Relaxed surfaces of CO2Sc3 (Cmcm)

Miller indices refer to the conventional cell with roughly a = 9.4 Å, b = 5.5 Å, c = 5.5 Å. A slab's termination, or an adsorbate's site, needn't be the most stable one. Unless it was free, the lattice is the bulk crystal's, which may come from another functional.

A (100) slab (6 C, 12 O and 18 Sc atoms), relaxed in r2SCAN:
36
Lattice="5.4777 0 0 0 5.4891 0 0 0 27.5636" pbc="T T F"
Sc 2.739 0 7.646
O 4.364 1.372 7.644
Sc 2.739 2.745 7.646
O 1.114 4.117 7.644
Sc 0 0 8.921
Sc 0 2.745 8.921
C 1.789 1.372 9.026
C 3.689 4.117 9.026
Sc 2.739 0 10.61
O 4.541 1.372 10.628
Sc 2.739 2.745 10.61
O 0.937 4.117 10.628
O 1.817 1.372 12.192
O 3.66 4.117 12.192
Sc 0 0 12.251
Sc 0 2.745 12.251
Sc 2.739 0 13.782
C 4.56 1.372 13.782
Sc 2.739 2.745 13.782
C 0.918 4.117 13.782
Sc 0 0 15.313
Sc 0 2.745 15.313
O 1.817 1.372 15.372
O 3.66 4.117 15.372
O 4.541 1.372 16.936
O 0.937 4.117 16.936
Sc 2.739 0 16.954
Sc 2.739 2.745 16.954
C 1.789 1.372 18.538
C 3.689 4.117 18.538
Sc 0 0 18.643
Sc 0 2.745 18.643
Sc 2.739 0 19.917
O 4.364 1.372 19.92
Sc 2.739 2.745 19.917
O 1.114 4.117 19.92

A (100) slab with Sc2 beyond the crystal's formula (12 C, 24 O and 38 Sc atoms), relaxed in r2SCAN:
74
Lattice="5.4891 0 0 0 10.9555 0 0 0 30.8737" pbc="T T F"
Sc 0 0 7.904
O 1.239 0.971 9.15
O 4.25 9.984 9.15
Sc 2.726 2.741 9.197
Sc 2.763 8.214 9.197
Sc 5.399 2.777 9.258
O 4.079 4.39 9.31
O 1.41 6.566 9.31
Sc 0.091 8.178 9.258
Sc 2.745 0 10.538
C 1.363 3.656 10.639
Sc 0 5.478 10.568
Sc 2.745 5.478 10.563
C 4.126 7.3 10.639
C 4.077 1.794 10.686
C 1.412 9.161 10.686
Sc 0 0 10.833
Sc 2.717 2.736 12.221
Sc 2.772 8.22 12.221
O 1.355 0.938 12.277
Sc 5.46 2.775 12.251
O 4.114 4.554 12.276
O 1.375 6.401 12.276
Sc 0.029 8.181 12.251
O 4.134 10.017 12.277
O 1.367 3.663 13.844
O 4.122 7.293 13.844
Sc 0 0 13.935
Sc 2.745 0 13.901
O 4.113 1.82 13.852
Sc 0 5.478 13.908
Sc 2.745 5.478 13.902
O 1.376 9.135 13.852
C 1.378 0.922 15.437
Sc 0 2.746 15.437
Sc 2.748 2.739 15.437
C 4.116 4.561 15.437
C 1.373 6.394 15.437
Sc 0 8.21 15.437
Sc 2.741 8.217 15.437
C 4.111 10.034 15.437
Sc 0 0 16.939
Sc 2.745 0 16.973
O 4.113 1.82 17.022
O 1.367 3.663 17.03
Sc 0 5.478 16.965
Sc 2.745 5.478 16.972
O 4.122 7.293 17.03
O 1.376 9.135 17.022
O 1.355 0.938 18.597
Sc 5.46 2.775 18.623
O 4.114 4.554 18.598
O 1.375 6.401 18.598
Sc 0.029 8.181 18.623
O 4.134 10.017 18.597
Sc 2.717 2.736 18.653
Sc 2.772 8.22 18.653
Sc 0 0 20.041
C 4.077 1.794 20.188
C 1.363 3.656 20.235
C 4.126 7.3 20.235
C 1.412 9.161 20.188
Sc 2.745 0 20.336
Sc 0 5.478 20.305
Sc 2.745 5.478 20.31
Sc 5.399 2.777 21.616
O 4.079 4.39 21.563
O 1.41 6.566 21.563
Sc 0.091 8.178 21.616
O 1.239 0.971 21.724
Sc 2.726 2.741 21.677
Sc 2.763 8.214 21.677
O 4.25 9.984 21.724
Sc 0 0 22.97

A (100) slab with Sc2O2 beyond the crystal's formula (8 C, 18 O and 26 Sc atoms), relaxed in r2SCAN:
52
Lattice="5.4891 0 0 0 10.9555 0 0 0 26.1195" pbc="T T F"
O 1.218 9.122 7.745
Sc 0.292 10.795 7.887
Sc 2.673 8.314 9.136
O 4.281 9.977 9.102
O 1.295 0.961 9.216
Sc 2.741 2.738 9.197
Sc 5.426 2.78 9.231
Sc 0.059 8.19 9.246
O 4.091 4.388 9.299
O 1.384 6.571 9.328
Sc 2.735 5.51 10.512
Sc 2.757 0.011 10.608
C 1.372 3.66 10.627
Sc 5.476 5.488 10.558
C 4.095 7.295 10.644
C 4.096 1.802 10.671
C 1.393 9.171 10.733
Sc 0.006 0.007 10.826
Sc 2.744 2.758 12.229
Sc 5.481 2.777 12.216
Sc 2.75 8.201 12.221
O 1.374 0.94 12.285
O 4.128 4.551 12.275
O 1.362 6.408 12.287
Sc 0.009 8.184 12.25
O 4.121 10.022 12.289
O 4.115 1.799 13.834
O 1.368 3.672 13.831
O 4.127 7.286 13.833
O 1.361 9.144 13.844
Sc 2.739 5.493 13.898
Sc 5.48 5.51 13.869
Sc 0.008 10.918 13.904
Sc 2.745 10.936 13.89
Sc 5.483 2.732 15.293
C 1.393 0.937 15.448
C 4.096 4.523 15.386
Sc 2.732 2.727 15.511
C 1.394 6.399 15.476
C 4.117 10.034 15.492
Sc 0.013 8.207 15.562
Sc 2.754 8.184 15.607
O 4.105 7.123 16.792
O 1.398 9.306 16.821
Sc 2.748 0.001 16.922
O 4.194 1.778 16.904
Sc 5.43 5.505 16.873
Sc 0.063 10.914 16.889
O 1.208 3.717 17.018
Sc 2.816 5.38 16.983
Sc 5.197 2.9 18.233
O 4.271 4.572 18.374

A (100) slab with Sc32O22 beyond the crystal's formula (4 C, 30 O and 44 Sc atoms), relaxed in r2SCAN:
78
Lattice="5.4777 0 0 0 10.9781 0 0 0 30.8737" pbc="T T F"
Sc 5.455 2.747 7.725
Sc 5.399 5.479 7.734
Sc 5.399 8.247 7.734
Sc 5.455 10.975 7.729
O 1.452 1.372 8.045
O 3.962 4.118 8.054
O 3.961 9.606 8.059
O 4.163 1.373 8.438
O 1.27 4.157 8.389
O 4.069 6.863 8.368
O 1.269 9.567 8.399
Sc 2.702 0 9.044
Sc 2.702 2.746 9.039
Sc 2.731 5.483 9.124
Sc 2.732 8.241 9.13
Sc 5.175 1.373 10.542
Sc 0.278 4.144 10.538
Sc 5.211 6.86 10.532
Sc 0.282 9.579 10.545
Sc 2.726 2.749 12.206
Sc 2.75 5.489 12.236
Sc 2.752 8.233 12.246
Sc 2.728 10.975 12.215
O 4.448 1.371 12.455
O 1.014 4.129 12.455
O 4.469 6.864 12.47
O 1.016 9.594 12.462
O 1.81 1.372 13.771
O 3.661 4.113 13.777
O 1.821 6.861 13.785
O 3.665 9.61 13.784
Sc 5.473 0 13.893
Sc 5.472 2.744 13.885
Sc 0.002 5.489 13.896
Sc 0.004 8.233 13.905
Sc 2.739 0 15.437
C 4.555 1.371 15.433
Sc 2.735 2.744 15.422
C 0.92 4.116 15.431
Sc 2.739 5.489 15.437
C 4.558 6.862 15.443
C 0.922 9.607 15.441
Sc 2.743 8.234 15.452
Sc 0.004 0 16.98
Sc 5.474 2.745 16.969
Sc 5.476 5.489 16.978
Sc 0.006 8.234 16.989
O 1.813 1.369 17.09
O 3.657 4.117 17.089
O 1.816 6.865 17.096
O 3.668 9.606 17.102
O 4.462 1.384 18.412
O 1.009 4.115 18.403
O 4.464 6.849 18.418
O 1.03 9.607 18.419
Sc 2.725 2.745 18.628
Sc 2.727 5.489 18.638
Sc 2.75 0.003 18.659
Sc 2.751 8.229 18.668
Sc 5.196 1.399 20.329
Sc 0.266 4.118 20.342
Sc 5.2 6.834 20.335
Sc 0.303 9.605 20.332
Sc 2.746 2.737 21.744
Sc 2.747 5.495 21.75
Sc 2.776 0 21.83
Sc 2.776 8.232 21.835
O 1.314 9.605 22.436
O 4.208 1.411 22.475
O 1.409 4.115 22.506
O 4.207 6.822 22.484
O 1.517 1.373 22.815
O 1.516 6.86 22.82
O 4.026 9.606 22.829
Sc 0.023 0.003 23.144
Sc 0.079 2.731 23.139
Sc 0.078 5.5 23.14
Sc 0.022 8.231 23.148

A (100) slab with CSc3 beyond the crystal's formula (12 C, 22 O and 36 Sc atoms), relaxed in r2SCAN:
70
Lattice="5.4777 0 0 0 10.9781 0 0 0 27.5636" pbc="T T F"
Sc 2.868 0.033 7.58
O 4.4 1.401 7.647
Sc 2.751 2.752 7.646
O 1.128 4.116 7.614
Sc 2.751 5.481 7.645
O 4.399 6.832 7.646
Sc 2.867 8.2 7.579
Sc 0.024 2.759 8.909
Sc 0.024 5.473 8.907
Sc 5.468 0.043 9.014
C 1.817 1.358 8.997
C 3.696 4.116 9.033
C 1.816 6.874 8.996
Sc 5.467 8.189 9.013
C 3.681 9.606 8.989
O 4.556 1.353 10.625
Sc 2.752 2.739 10.605
O 0.947 4.117 10.62
Sc 2.749 5.494 10.604
O 4.553 6.881 10.627
Sc 2.716 8.24 10.578
O 0.903 9.605 10.616
Sc 2.718 10.971 10.579
O 1.82 1.367 12.191
Sc 0.01 2.744 12.249
O 3.666 4.117 12.19
O 1.817 6.867 12.191
O 3.652 9.605 12.193
Sc 5.47 0 12.258
Sc 0.006 5.489 12.25
Sc 5.466 8.235 12.259
Sc 2.739 0 13.782
C 4.56 1.375 13.78
Sc 2.746 2.746 13.79
C 0.921 4.12 13.778
Sc 2.739 5.489 13.782
C 4.557 6.859 13.786
Sc 2.731 8.232 13.774
C 0.918 9.603 13.784
Sc 0.008 0 15.306
Sc 0.011 2.743 15.305
Sc 5.472 5.489 15.313
Sc 5.468 8.234 15.314
O 1.826 1.373 15.37
O 3.661 4.111 15.373
O 1.811 6.861 15.373
O 3.657 9.611 15.373
O 4.575 1.373 16.947
O 0.925 4.097 16.937
O 4.531 6.861 16.943
O 0.922 9.625 16.938
Sc 2.76 0.007 16.985
Sc 2.762 2.738 16.986
Sc 2.728 5.484 16.96
Sc 2.726 8.239 16.958
C 1.782 6.862 18.53
Sc 0.01 10.935 18.55
C 1.797 1.373 18.574
Sc 0.011 2.789 18.55
C 3.662 4.104 18.567
C 3.66 9.62 18.566
Sc 5.454 5.506 18.656
Sc 5.454 8.219 18.655
O 1.078 4.147 19.917
Sc 2.727 5.497 19.918
O 4.35 6.862 19.95
Sc 2.727 8.226 19.918
O 1.077 9.577 19.917
Sc 2.611 2.778 19.984
Sc 2.61 10.945 19.984
